Relaxed point defects in Ag2HgS2 (C2/m)

Each is one defect in a periodic cell, named by the atoms that it adds and removes. Nearby atoms may have rearranged, and its site needn't be the most stable one. Unless it was free, the lattice is the bulk crystal's, which may come from another functional.

One S vacancy (Ag24Hg12S23), relaxed in r2SCAN+rVV10:
59
Lattice="3.3135 -8.8246 6.4952 -3.3135 -8.8246 -6.4952 18.8634 0 13.689" pbc="T T T"
S 0.899 -8.825 -1.775
Ag 1.513 -10.295 0.046
Ag 1.513 -7.354 0.046
Ag 1.608 -13.278 0.221
Ag 1.608 -4.371 0.221
Ag 4.653 -10.272 0.253
Ag 4.653 -7.377 0.253
Ag 1.502 -16.286 0.568
Ag 1.502 -1.363 0.568
S 2.131 -11.669 1.929
S 2.131 -5.98 1.929
S 5.22 -8.825 2.085
Hg 3.143 -14.679 3.307
Hg 3.143 -2.97 3.307
Hg 3.22 -8.825 3.356
Hg 6.291 -11.664 3.614
Hg 6.291 -5.985 3.614
Hg 9.283 -8.825 3.72
S 7.341 -14.754 4.94
S 7.341 -2.895 4.94
S 4.395 -11.586 5.033
S 7.272 -8.825 4.988
S 4.395 -6.064 5.033
S 10.344 -11.742 5.13
S 10.344 -5.907 5.13
Ag 7.932 -13.265 6.739
Ag 7.932 -4.384 6.739
Ag 7.812 -10.292 6.803
Ag 7.812 -7.358 6.803
Ag 10.945 -13.233 6.925
Ag 10.948 -10.288 6.941
Ag 10.948 -7.361 6.941
Ag 10.945 -4.416 6.925
Ag 14.03 -10.316 7.117
Ag 14.03 -7.334 7.117
S 8.458 -11.778 8.561
S 8.458 -5.871 8.561
S 11.512 -14.739 8.704
S 11.56 -8.825 8.746
S 11.512 -2.911 8.704
S 14.641 -11.837 8.889
S 14.641 -5.812 8.889
Hg 15.967 -8.825 9.886
Hg 9.554 -8.825 9.996
Hg 12.667 -11.723 10.19
Hg 12.667 -5.926 10.19
Hg 15.663 -14.777 10.365
Hg 15.663 -2.872 10.365
S 13.983 -8.825 11.455
S 16.71 -11.753 11.766
S 16.71 -5.896 11.766
Ag 14.321 -10.29 13.322
Ag 14.321 -7.359 13.322
Ag 17.356 -13.216 13.549
Ag 17.356 -4.433 13.549
Ag 17.316 -10.291 13.593
Ag 17.316 -7.358 13.593
S 17.895 -8.825 15.416
S 20.08 -8.825 18.312
